Relaxed structures: Fm-3m SrF2(111) on P4/nmm LaOF(101)

2 cells of SrF2(111) on 1 of LaOF(101), with [10-1] along [010]; the film is strained by +0.1% and −0.6% in the plane and +0.3% along its normal. The learned potential PET-MAD placed the film on the substrate, for up to three pairs of terminations. DFT then relaxed up to 6 Å on each side of the interface, with the rest of the substrate held and the rest of the film rigid, and the same atoms of each slab alone.

The interface (36 F, 12 La, 12 O and 12 Sr atoms), relaxed in r2SCAN+rVV10:
72
Lattice="4.0587 0 0 0 7.0767 0 0 0 51.84" pbc="T T F"
O 2.03 1.323 6.771
F 0.004 4.91 6.787
La 0.003 0.354 7.453
La 2.028 3.521 7.661
O 0.001 2.499 8.411
F 2.031 6.055 8.443
F 0.003 0.146 10.015
O 2.029 3.666 10.03
La 0 2.652 10.765
La 2.026 5.861 10.983
F 2.029 1.304 11.711
O 0 4.842 11.711
F 0 2.468 13.374
O 2.029 6.006 13.374
La 0 4.979 14.093
La 2.029 1.121 14.317
O 0 0.093 15.036
F 2.029 3.632 15.036
O 2.029 1.257 16.698
F 0 4.796 16.698
La 0 0.23 17.418
La 2.029 3.449 17.641
O 0 2.421 18.361
F 2.029 5.96 18.361
F 0 0.047 20.023
O 2.029 3.585 20.023
La 4.058 2.564 20.747
La 2.027 5.773 20.971
F 2.029 1.208 21.708
O 0 4.756 21.692
F 0 2.386 23.329
O 2.028 5.918 23.361
La 4.057 4.903 24.103
La 2.027 1.021 24.263
O 4.058 0.05 25
F 2.028 3.502 25.012
F 2.028 1.223 26.742
F 4.057 4.692 26.667
Sr 4.056 0.005 27.509
Sr 2.027 3.555 27.553
F 4.057 2.373 28.375
F 2.027 5.9 28.353
F 4.056 0.016 30.036
F 2.027 3.561 30.037
Sr 4.056 2.372 30.871
Sr 2.026 5.917 30.868
F 2.026 1.194 31.704
F 4.056 4.733 31.704
F 4.056 2.377 33.369
F 2.026 5.916 33.369
Sr 2.026 1.196 34.209
Sr 4.056 4.734 34.209
F 4.056 0.015 35.049
F 2.026 3.553 35.049
F 2.026 1.198 36.714
F 4.056 4.736 36.714
Sr 4.056 0.016 37.554
Sr 2.026 3.555 37.554
F 4.056 2.374 38.394
F 2.026 5.912 38.394
F 4.056 0.018 40.058
F 2.026 3.557 40.058
Sr 4.054 2.376 40.901
Sr 2.025 5.914 40.901
F 2.027 1.194 41.745
F 4.057 4.733 41.745
F 0.002 2.382 43.381
F 2.031 5.92 43.381
Sr 2.03 1.201 44.225
Sr 0 4.739 44.225
F 0.002 0.021 45.047
F 2.032 3.559 45.047

The strained slab of Fm-3m SrF2(111) alone (24 F and 12 Sr atoms), relaxed in r2SCAN+rVV10:
36
Lattice="4.0587 0 0 0 7.0767 0 0 0 32" pbc="T T F"
F 2.027 1.202 6.831
F 4.057 4.74 6.831
Sr 4.055 0.022 7.655
Sr 2.026 3.561 7.655
F 4.056 2.379 8.502
F 2.026 5.917 8.502
F 4.054 0.03 10.136
F 2.025 3.568 10.136
Sr 4.053 2.386 10.983
Sr 2.024 5.924 10.983
F 2.024 1.205 11.826
F 4.053 4.743 11.826
F 4.054 2.388 13.49
F 2.024 5.926 13.49
Sr 2.024 1.206 14.331
Sr 4.054 4.745 14.331
F 4.053 0.025 15.171
F 2.024 3.563 15.171
F 2.024 1.208 16.835
F 4.054 4.747 16.835
Sr 4.054 0.027 17.675
Sr 2.024 3.565 17.675
F 4.053 2.384 18.515
F 2.024 5.922 18.515
F 4.054 0.029 20.18
F 2.024 3.567 20.18
Sr 4.052 2.386 21.022
Sr 2.022 5.924 21.022
F 2.025 1.205 21.866
F 4.055 4.743 21.866
F 4.058 2.392 23.502
F 2.029 5.931 23.502
Sr 2.027 1.211 24.347
Sr 4.057 4.75 24.347
F 0 0.031 25.169
F 2.03 3.57 25.169
